Relaxed crystal structures

Na23AuSi12O36 (P1), relaxed in HSE06:
{"group": "P1", "cell": {"a": 10.54, "b": 10.522, "c": 11.454, "alpha": 62.59, "beta": 89.77, "gamma": 119.6}, "sites": [["Au", "1a", 0.376, 0.2937, -0.006], ["Na", "1a", 0.9545, 0.2231, -0.0004], ["Na", "1a", 0.1101, 0.8897, 0.5014], ["Na", "1a", 0.7829, 0.8938, 0.5006], ["Na", "1a", 0.9698, 0.6077, 0.2508], ["Na", "1a", 0.6436, 0.6104, 0.2504], ["Na", "1a", 0.8027, 0.2729, 0.7512], ["Na", "1a", 0.4669, 0.2774, 0.7437], ["Na", "1a", 0.6103, 0.8901, 0.0011], ["Na", "1a", 0.2763, 0.8941, -0.0019], ["Na", "1a", 0.4458, 0.5621, 0.4923], ["Na", "1a", 0.1136, 0.5573, 0.5028], ["Na", "1a", 0.3002, 0.2653, 0.2591], ["Na", "1a", 0.9711, 0.2719, 0.2506], ["Na", "1a", 0.1334, 0.9411, 0.7485], ["Na", "1a", 0.8057, 0.9422, 0.7515], ["Na", "1a", 0.9463, 0.5593, 0.0007], ["Na", "1a", 0.6288, 0.5704, -0.0001], ["Na", "1a", 0.7781, 0.2259, 0.5006], ["Na", "1a", 0.445, 0.2236, 0.5015], ["Na", "1a", 0.6388, 0.9396, 0.2504], ["Na", "1a", 0.3014, 0.9385, 0.2532], ["Na", "1a", 0.4738, 0.6112, 0.7372], ["Na", "1a", 0.14, 0.6071, 0.7492], ["Si", "1a", 0.9463, 0.8875, 0.017], ["Si", "1a", 0.9639, 0.9249, 0.2719], ["Si", "1a", 0.7715, 0.5461, 0.5196], ["Si", "1a", 0.7986, 0.5929, 0.767], ["Si", "1a", 0.2717, 0.551, 0.0173], ["Si", "1a", 0.2963, 0.5927, 0.2664], ["Si", "1a", 0.1059, 0.2159, 0.5175], ["Si", "1a", 0.1303, 0.2618, 0.7649], ["Si", "1a", 0.616, 0.2186, 0.0201], ["Si", "1a", 0.6312, 0.2611, 0.2689], ["Si", "1a", 0.4432, 0.8839, 0.5173], ["Si", "1a", 0.4625, 0.9264, 0.7678], ["O", "1a", 0.0346, 0.8117, 0.9892], ["O", "1a", 0.7805, 0.8182, 0.9939], ["O", "1a", 0.1399, 0.0179, 0.2634], ["O", "1a", 0.8887, 0.0331, 0.2393], ["O", "1a", 0.8703, 0.4809, 0.4916], ["O", "1a", 0.6085, 0.4742, 0.4925], ["O", "1a", 0.9799, 0.6976, 0.7374], ["O", "1a", 0.7227, 0.6987, 0.7434], ["O", "1a", 0.0538, 0.101, 0.9301], ["O", "1a", 0.9193, 0.8262, 0.184], ["O", "1a", 0.8715, 0.7598, 0.4376], ["O", "1a", 0.7403, 0.4846, 0.687], ["O", "1a", 0.3738, 0.4923, 0.9808], ["O", "1a", 0.1096, 0.4802, 0.991], ["O", "1a", 0.4773, 0.6956, 0.2412], ["O", "1a", 0.2215, 0.7007, 0.2353], ["O", "1a", 0.2022, 0.1465, 0.4933], ["O", "1a", 0.9442, 0.1483, 0.4877], ["O", "1a", 0.3124, 0.3746, 0.7203], ["O", "1a", 0.0509, 0.3645, 0.7426], ["O", "1a", 0.3811, 0.7646, 0.9351], ["O", "1a", 0.2463, 0.4867, 0.1834], ["O", "1a", 0.2128, 0.4318, 0.4324], ["O", "1a", 0.0705, 0.1539, 0.6837], ["O", "1a", 0.7022, 0.1419, 0.9933], ["O", "1a", 0.4495, 0.1474, 0.9906], ["O", "1a", 0.8122, 0.3647, 0.2414], ["O", "1a", 0.5557, 0.368, 0.2405], ["O", "1a", 0.5404, 0.8173, 0.4891], ["O", "1a", 0.2802, 0.8135, 0.4907], ["O", "1a", 0.6433, 0.0305, 0.742], ["O", "1a", 0.3844, 0.0304, 0.742], ["O", "1a", 0.7245, 0.4321, 0.9349], ["O", "1a", 0.5798, 0.1555, 0.1858], ["O", "1a", 0.549, 0.0994, 0.4352], ["O", "1a", 0.4119, 0.8222, 0.6845]]}
